Relaxed surfaces of SmBO3 (C2/c)

Miller indices refer to the conventional cell with roughly a = 11.6 Å, b = 6.7 Å, c = 9.7 Å, beta = 113.0°. A slab's termination, or an adsorbate's site, needn't be the most stable one. Unless it was free, the lattice is the bulk crystal's, which may come from another functional.

A (010) slab (24 B, 72 O and 24 Sm atoms), relaxed in r2SCAN:
120
Lattice="9.7252 0 0 4.5241 10.6566 0 0 0 28.3688" pbc="T T F"
O 5.893 4.849 8.072
O 3.494 5.807 8.072
B 2.987 1.326 8.208
O 2.061 2.311 8.236
O 7.326 8.346 8.236
B 6.4 9.33 8.208
O 2.431 0 8.293
O 4.326 1.363 8.271
O 5.06 9.294 8.271
O 7.78 1.146 8.721
B 4.693 5.328 8.697
O 11.332 9.511 8.721
Sm 9.969 0.916 9.229
Sm 6.068 2.652 9.171
Sm 1.999 4.424 9.211
Sm 7.388 6.232 9.211
Sm 13.044 8.005 9.171
Sm 9.143 9.741 9.229
B 7.294 0 9.527
O 4.238 4.174 9.622
O 5.148 6.483 9.622
O 9.556 5.328 9.92
O 9.887 2.996 10.249
O 9.225 7.661 10.249
O 7.605 4.006 10.258
O 11.507 6.65 10.258
O 6.151 0.5 10.364
O 12.961 10.157 10.364
B 9.005 4.078 10.596
B 10.107 6.579 10.596
B 4.168 4.063 11.092
B 5.218 6.593 11.092
O 1.288 0.51 11.277
O 8.099 10.146 11.277
O 2.743 3.982 11.429
O 6.644 6.675 11.429
O 5.064 2.989 11.47
O 4.323 7.667 11.47
O 4.693 5.328 11.737
B 2.431 0 12.013
O 9.068 4.218 12.096
O 10.044 6.439 12.096
Sm 5.275 0.901 12.45
Sm 10.845 2.651 12.509
Sm 8.266 8.006 12.509
Sm 13.837 9.756 12.45
Sm 6.739 4.403 12.574
Sm 12.373 6.254 12.574
O 2.936 1.117 12.893
O 6.451 9.539 12.893
B 9.556 5.328 12.974
O 7.294 0 13.348
O 9.251 1.338 13.59
O 6.967 2.337 13.607
O 12.145 8.319 13.607
O 9.861 9.319 13.59
O 10.696 4.824 13.71
O 8.416 5.833 13.71
B 7.859 1.254 13.971
B 11.253 9.403 13.971
B 2.997 1.254 14.398
B 6.39 9.403 14.398
O 5.833 4.824 14.659
O 3.554 5.833 14.659
O 4.389 1.338 14.779
O 2.105 2.337 14.762
O 7.282 8.319 14.762
O 4.998 9.319 14.779
O 2.431 0 15.021
B 4.693 5.328 15.395
O 7.798 1.117 15.476
O 11.314 9.539 15.476
Sm 1.876 4.403 15.795
Sm 7.511 6.254 15.795
Sm 0.413 0.901 15.919
Sm 5.983 2.651 15.86
Sm 3.404 8.006 15.86
Sm 8.974 9.756 15.919
O 4.206 4.218 16.272
O 5.181 6.439 16.272
B 7.294 0 16.356
O 9.556 5.328 16.632
O 9.926 2.989 16.898
O 7.605 3.982 16.94
O 11.506 6.675 16.94
O 9.186 7.667 16.898
O 6.15 0.51 17.092
O 12.962 10.146 17.092
B 9.031 4.063 17.277
B 10.081 6.593 17.277
B 4.142 4.078 17.773
B 5.245 6.579 17.773
O 1.289 0.5 18.005
O 8.098 10.157 18.005
O 5.024 2.996 18.12
O 2.742 4.006 18.111
O 6.645 6.65 18.111
O 4.363 7.661 18.12
O 4.693 5.328 18.449
O 9.101 4.174 18.747
O 10.011 6.483 18.747
B 2.431 0 18.842
Sm 5.106 0.916 19.14
Sm 4.281 9.741 19.14
Sm 1.205 2.652 19.198
Sm 6.862 4.424 19.158
Sm 12.25 6.232 19.158
Sm 8.182 8.005 19.198
O 2.917 1.146 19.648
O 6.469 9.511 19.648
B 9.556 5.328 19.672
O 7.294 0 20.075
O 9.189 1.363 20.098
O 6.924 2.311 20.133
O 12.188 8.346 20.133
O 9.923 9.294 20.098
B 7.849 1.326 20.161
B 11.263 9.33 20.161
O 10.756 4.849 20.296
O 8.356 5.807 20.296

A (31-1) slab (24 B, 72 O and 24 Sm atoms), relaxed in r2SCAN:
120
Lattice="9.7615 0 0 -4.6203 10.6272 0 0 0 28.3684" pbc="T T F"
O 5.412 7.6 8.046
O 3.06 6.551 8.092
B 7.109 0.432 8.201
O 8.456 0.471 8.243
O 4.603 3.112 8.202
B 5.948 3.082 8.19
O 1.598 10.063 8.246
O 6.492 1.748 8.323
O 6.882 4.053 8.256
B 4.244 7.114 8.696
O -0.915 7.701 8.745
O -1.925 9.97 8.733
Sm -2.664 6.285 9.149
Sm 4.354 0.783 9.234
Sm 3.058 4.524 9.21
Sm 1.361 7.925 9.177
Sm -4.177 9.698 9.154
Sm 8.575 2.65 9.298
B -1.424 8.827 9.542
O 4.778 5.966 9.633
O 3.75 8.238 9.606
O 0.925 3.56 9.917
O 0.545 1.227 10.218
O -1.022 4.893 10.229
O 2.841 2.189 10.254
O 1.277 5.883 10.275
O -2.589 8.336 10.377
O -0.286 9.343 10.383
B 1.449 2.283 10.585
B 0.37 4.82 10.6
B 4.798 5.837 11.1
B 3.692 8.345 11.067
O 5.407 1.28 11.278
O 7.705 2.262 11.273
O 3.88 4.737 11.434
O 2.286 8.426 11.441
O 6.19 5.751 11.493
O 4.604 9.414 11.457
O 4.226 7.08 11.728
B 6.549 1.767 12.024
O 1.366 2.423 12.087
O 0.412 4.662 12.099
Sm 0.652 9.714 12.445
Sm -0.346 0.823 12.516
Sm 3.718 2.645 12.509
Sm -1.93 4.507 12.517
Sm -3.45 7.985 12.506
Sm 2.175 6.233 12.574
O 7.046 0.647 12.891
O 6.088 2.902 12.887
B 0.878 3.533 12.979
O -1.382 8.874 13.354
O 3.596 0.587 13.595
O -1.733 6.537 13.603
O 0.548 7.513 13.616
O -3.316 10.237 13.598
O -0.271 3.038 13.701
O 2.032 4.023 13.714
B -0.847 7.615 13.977
B -1.915 10.143 13.967
B 7.089 0.506 14.402
B 6.02 3.034 14.392
O 3.141 6.626 14.655
O 5.444 7.611 14.667
O 8.489 0.412 14.77
O 4.625 3.136 14.752
O 6.906 4.112 14.765
O 1.577 10.062 14.773
O 6.555 1.775 15.015
B 4.295 7.116 15.389
O -0.915 7.747 15.482
O -1.873 10.002 15.477
Sm 2.998 4.416 15.794
Sm 4.521 0.935 15.923
Sm -1.139 2.664 15.863
Sm -2.658 6.142 15.851
Sm 1.455 8.004 15.86
Sm -4.243 9.826 15.852
O 4.761 5.987 16.27
O 3.807 8.226 16.282
B -1.376 8.882 16.344
O 0.947 3.569 16.641
O 0.57 1.235 16.912
O 2.887 2.223 16.927
O -1.017 4.898 16.876
O 1.294 5.912 16.935
O -2.532 8.387 17.095
O -0.234 9.369 17.091
B 1.481 2.304 17.302
B 0.375 4.812 17.268
B 4.803 5.829 17.769
B 3.724 8.366 17.783
O 5.459 1.306 17.986
O 7.762 2.313 17.991
O 3.896 4.766 18.093
O 6.195 5.756 18.139
O 2.332 8.46 18.114
O 4.628 9.422 18.151
O 4.248 7.089 18.451
O 0.395 4.683 18.735
B 6.597 1.822 18.827
O 1.423 2.411 18.763
Sm -3.402 7.999 19.07
Sm 0.819 9.866 19.134
Sm -0.412 0.951 19.214
Sm 3.813 2.724 19.192
Sm 7.837 4.364 19.219
Sm 2.115 6.125 19.158
O 7.098 0.679 19.635
O 6.088 2.948 19.624
B 0.929 3.535 19.672
O -1.319 8.901 20.046
O 3.575 0.586 20.122
O -1.709 6.596 20.112
O -3.283 10.178 20.125
O 0.57 7.537 20.166
B -0.774 7.567 20.178
B -1.936 10.217 20.167
O -0.239 3.049 20.322
O 2.113 4.098 20.276
